Relaxed structures: Pnnm NiSb2(010) on Fm-3m ScSe(100)

3 cells of NiSb2(010) on 4 of ScSe(100), with [001] along [011]; the film is strained by +0.2% and −0.6% in the plane and +0.4% along its normal. The learned potential PET-MAD placed the film on the substrate, for up to three pairs of terminations. DFT then relaxed up to 6 Å on each side of the interface, with the rest of the substrate held and the rest of the film rigid, and the same atoms of each slab alone.

The interface (12 Ni, 24 Sb, 20 Sc and 20 Se atoms), relaxed in r2SCAN+rVV10:
76
Lattice="3.8564 0 0 0 15.4257 0 0 0 38.4" pbc="T T F"
Se 1.926 1.918 6.662
Se 1.926 5.774 6.662
Se 1.926 9.631 6.662
Se 1.926 13.487 6.662
Sc 3.855 3.846 7.019
Sc 3.855 7.703 7.019
Sc 3.855 11.559 7.019
Sc 3.855 15.416 7.019
Sc 1.927 1.918 9.445
Sc 1.927 5.774 9.445
Sc 1.927 9.631 9.445
Sc 1.927 13.487 9.445
Se 3.854 3.847 9.585
Se 3.854 7.703 9.585
Se 3.854 11.56 9.585
Se 3.854 15.416 9.585
Sc 0 0 12.235
Se 1.928 1.928 12.235
Sc 0 3.856 12.235
Se 1.928 5.785 12.235
Sc 0 7.713 12.235
Se 1.928 9.641 12.235
Sc 0 11.569 12.235
Se 1.928 13.497 12.235
Sc 1.926 1.972 14.931
Se 3.854 3.864 14.919
Se 3.854 11.575 14.947
Se 3.854 0.027 14.959
Sc 1.926 5.746 14.979
Se 3.854 7.693 14.994
Sc 1.926 9.63 15.038
Sc 1.926 13.523 15.018
Se 1.924 2.113 17.561
Sc 3.853 11.576 17.629
Sc 3.852 0.176 17.668
Se 1.924 5.591 17.657
Se 1.925 13.588 17.74
Sc 3.853 7.537 17.752
Se 1.925 9.588 17.768
Sc 3.85 3.821 19.047
Sb 3.847 1.254 20.451
Sb 3.846 6.767 20.515
Sb 3.846 11.791 20.507
Ni 1.919 2.76 21.282
Ni 1.918 7.954 21.572
Ni 1.918 13.011 21.6
Sb 3.847 4.215 22.09
Sb 3.846 9.455 22.216
Sb 3.846 14.445 22.285
Sb 1.917 1.651 23.603
Sb 1.917 6.744 23.708
Sb 1.917 11.882 23.766
Ni 3.845 0.23 24.549
Ni 3.845 5.304 24.534
Ni 3.845 10.459 24.601
Sb 1.917 3.869 25.424
Sb 1.916 9.015 25.462
Sb 1.917 14.218 25.458
Sb 3.845 1.332 26.822
Sb 3.845 6.474 26.822
Sb 3.845 11.616 26.822
Ni 1.916 2.766 27.697
Ni 1.916 7.908 27.697
Ni 1.916 13.05 27.697
Sb 3.844 4.189 28.547
Sb 3.844 9.331 28.547
Sb 3.844 14.473 28.547
Sb 1.917 1.801 30.137
Sb 1.917 6.943 30.137
Sb 1.917 12.085 30.137
Ni 3.843 0.239 30.675
Ni 3.843 5.381 30.675
Ni 3.843 10.523 30.675
Sb 1.913 4.203 31.782
Sb 1.913 9.345 31.782
Sb 1.913 14.487 31.782

The strained slab of Pnnm NiSb2(010) alone (12 Ni and 24 Sb atoms), relaxed in r2SCAN+rVV10:
36
Lattice="3.8564 0 0 0 15.4257 0 0 0 25.6" pbc="T T F"
Sb 3.84 1.663 7.133
Sb 3.84 6.805 7.133
Sb 3.84 11.947 7.133
Ni 1.912 2.849 8.216
Ni 1.912 7.991 8.216
Ni 1.912 13.132 8.216
Sb 3.84 4.391 8.791
Sb 3.84 9.533 8.791
Sb 3.84 14.675 8.791
Sb 1.912 1.599 10.336
Sb 1.912 6.741 10.336
Sb 1.912 11.883 10.336
Ni 3.84 0.192 11.246
Ni 3.84 5.334 11.246
Ni 3.84 10.476 11.246
Sb 1.912 3.884 12.107
Sb 1.912 9.026 12.107
Sb 1.912 14.168 12.107
Sb 3.841 1.328 13.489
Sb 3.841 6.47 13.489
Sb 3.841 11.612 13.489
Ni 1.912 2.762 14.364
Ni 1.912 7.904 14.364
Ni 1.912 13.046 14.364
Sb 3.84 4.185 15.215
Sb 3.84 9.327 15.215
Sb 3.84 14.469 15.215
Sb 1.913 1.797 16.804
Sb 1.913 6.939 16.804
Sb 1.913 12.081 16.804
Ni 3.839 0.235 17.342
Ni 3.839 5.377 17.342
Ni 3.839 10.518 17.342
Sb 1.909 4.199 18.449
Sb 1.909 9.341 18.449
Sb 1.909 14.483 18.449
